Relaxed surfaces of ZnO (P63mc)

Miller indices refer to the conventional cell with roughly a = 3.2 Å, c = 5.2 Å. A slab's termination, or an adsorbate's site, needn't be the most stable one. Unless it was free, the lattice is the bulk crystal's, which may come from another functional.

A (10-10) slab (12 O and 12 Zn atoms), relaxed in r2SCAN:
24
Lattice="3.2353 0 0 0 5.2107 0 0 0 28.8833" pbc="T T F"
O 1.618 1.994 6.986
Zn 1.618 0.181 7.308
Zn 0 2.603 7.797
O 0 4.573 7.924
Zn 0 0.004 9.84
O 0 1.966 9.753
Zn 1.618 2.577 10.676
O 1.618 4.561 10.723
O 1.618 1.96 12.561
Zn 1.618 5.195 12.596
Zn 0 2.585 13.492
O 0 4.563 13.519
O 0 1.958 15.364
Zn 0 5.19 15.391
Zn 1.618 2.59 16.287
O 1.618 4.565 16.322
O 1.618 1.955 18.16
Zn 1.618 5.182 18.208
Zn 0 2.609 19.043
O 0 4.571 19.13
O 0 1.968 20.959
Zn 0 5.208 21.086
Zn 1.618 2.786 21.575
O 1.618 4.6 21.897

A (11-20) slab (14 O and 14 Zn atoms), relaxed in r2SCAN:
28
Lattice="5.2107 0 0 0 5.6037 0 0 0 23.6459" pbc="T T F"
O 1.952 0.968 6.966
O 4.557 4.636 6.966
Zn 0.123 0.721 7.199
Zn 2.728 4.883 7.199
Zn 2.591 1.903 8.539
Zn 5.196 3.701 8.539
O 4.565 1.847 8.585
O 1.959 3.757 8.585
Zn 5.201 0.92 10.222
O 1.969 0.951 10.194
Zn 2.595 4.684 10.222
O 4.574 4.653 10.194
Zn 2.587 1.87 11.823
O 4.567 1.863 11.823
O 1.962 3.741 11.823
Zn 5.192 3.733 11.823
Zn 5.201 0.92 13.424
Zn 2.595 4.684 13.424
O 1.969 0.951 13.452
O 4.574 4.653 13.452
O 4.565 1.847 15.061
Zn 2.591 1.903 15.107
Zn 5.196 3.701 15.107
O 1.959 3.757 15.061
Zn 0.123 0.721 16.447
Zn 2.728 4.883 16.447
O 1.952 0.968 16.68
O 4.557 4.636 16.68

A (21-30) slab (20 O and 20 Zn atoms), relaxed in r2SCAN:
40
Lattice="5.2107 0 0 0 8.5598 0 0 0 23.8241" pbc="T T F"
O 1.962 6.696 6.939
Zn 0.14 6.505 7.229
O 4.559 4.817 7.365
Zn 2.728 5.101 7.544
O 1.96 1.233 8.026
Zn 2.583 8 8.23
Zn 0.136 1.094 8.327
O 4.56 7.908 8.336
Zn 5.2 4.218 9.091
O 1.961 4.268 9.12
Zn 2.59 2.42 9.384
O 4.558 2.405 9.472
O 1.963 7.333 10.089
Zn 5.199 7.286 10.156
Zn 2.585 5.519 10.526
O 4.567 5.469 10.523
O 1.956 1.834 11.191
Zn 5.196 1.828 11.263
O 4.562 8.538 11.532
Zn 2.576 8.553 11.506
O 1.956 4.913 12.293
Zn 5.182 4.898 12.318
Zn 2.591 3.064 12.561
O 4.562 3.057 12.633
Zn 5.191 7.932 13.298
O 1.962 7.982 13.301
O 4.568 6.118 13.735
Zn 2.594 6.165 13.668
O 1.953 2.486 14.352
Zn 5.196 2.471 14.44
O 4.566 0.624 14.705
Zn 2.595 0.673 14.733
Zn 2.741 3.797 15.498
O 1.955 5.543 15.488
Zn 5.189 5.451 15.594
O 4.566 3.658 15.798
Zn 0.122 8.35 16.28
O 1.953 0.074 16.459
Zn 2.745 6.946 16.595
O 4.567 6.755 16.885

A (10-10) slab (8 O and 8 Zn atoms), relaxed in r2SCAN:
16
Lattice="3.2353 0 0 0 5.2107 0 0 0 23.2796" pbc="T T F"
O 1.618 1.98 6.981
Zn 1.618 0.169 7.318
Zn 0 2.592 7.788
O 0 4.56 7.932
O 0 1.952 9.745
Zn 0 5.201 9.853
Zn 1.618 2.57 10.655
O 1.618 4.55 10.734
O 1.618 1.945 12.546
Zn 1.618 5.175 12.624
Zn 0 2.596 13.426
O 0 4.558 13.534
O 0 1.955 15.347
Zn 0 5.198 15.492
Zn 1.618 2.774 15.962
O 1.618 4.585 16.299

A (10-10) slab with CO added as an adsorbate (1 C, 17 O and 16 Zn atoms), relaxed in r2SCAN with the first 16 atoms held:
34
Lattice="3.2353 5.2107 0 -3.2353 5.2107 0 0 0 23.2796" pbc="T T F"
O -1.618 7.191 5.731
O 1.618 7.191 5.731
Zn -1.618 5.379 6.068
Zn 1.618 5.379 6.068
Zn 0 2.592 6.538
Zn 0 7.803 6.538
O 0 4.56 6.682
O 0 9.771 6.682
O 0 1.952 8.495
O 0 7.163 8.495
Zn 0 5.201 8.603
Zn 0 10.412 8.603
Zn -1.618 7.781 9.405
Zn 1.618 7.781 9.405
O -1.618 4.55 9.484
O 1.618 4.55 9.484
O -1.62 7.142 11.276
O 1.616 7.186 11.319
Zn -1.618 5.167 11.361
Zn 1.617 5.212 11.353
Zn 0.026 2.585 12.217
Zn -0.03 7.796 12.217
O 0.018 4.557 12.277
O -0.019 9.769 12.277
O 0.118 1.931 14.089
O -0.13 7.14 14.088
Zn -3.105 5.164 14.165
Zn -0.138 5.163 14.165
Zn 1.611 7.62 14.848
O -1.622 4.304 14.97
Zn 1.611 2.645 15.081
O 1.614 5.285 15.181
C 1.62 4.275 16.19
O 1.631 4.571 17.337

A (10-10) slab with CO added as an adsorbate (1 C, 17 O and 16 Zn atoms), relaxed in r2SCAN with the first 16 atoms held:
34
Lattice="3.2353 5.2107 0 -3.2353 5.2107 0 0 0 23.2796" pbc="T T F"
O -1.618 7.191 5.731
O 1.618 7.191 5.731
Zn -1.618 5.379 6.068
Zn 1.618 5.379 6.068
Zn 0 2.592 6.538
Zn 0 7.803 6.538
O 0 4.56 6.682
O 0 9.771 6.682
O 0 1.952 8.495
O 0 7.163 8.495
Zn 0 5.201 8.603
Zn 0 10.412 8.603
Zn -1.618 7.781 9.405
Zn 1.618 7.781 9.405
O -1.618 4.55 9.484
O 1.618 4.55 9.484
O -1.618 7.152 11.292
O 1.618 7.168 11.303
Zn -1.618 5.173 11.369
Zn 1.617 5.19 11.364
Zn 0.016 2.59 12.197
Zn -0.016 7.801 12.196
O 0.002 4.559 12.279
O -0.002 9.769 12.279
O -0.017 1.958 14.103
O 0.017 7.168 14.102
Zn 0.052 5.185 14.208
Zn 3.182 5.184 14.208
Zn -1.618 2.833 14.661
Zn 1.618 2.619 14.981
O 1.618 4.494 15.056
O -1.618 4.651 15.052
C -1.619 6.596 16.721
O -1.624 6.087 17.724
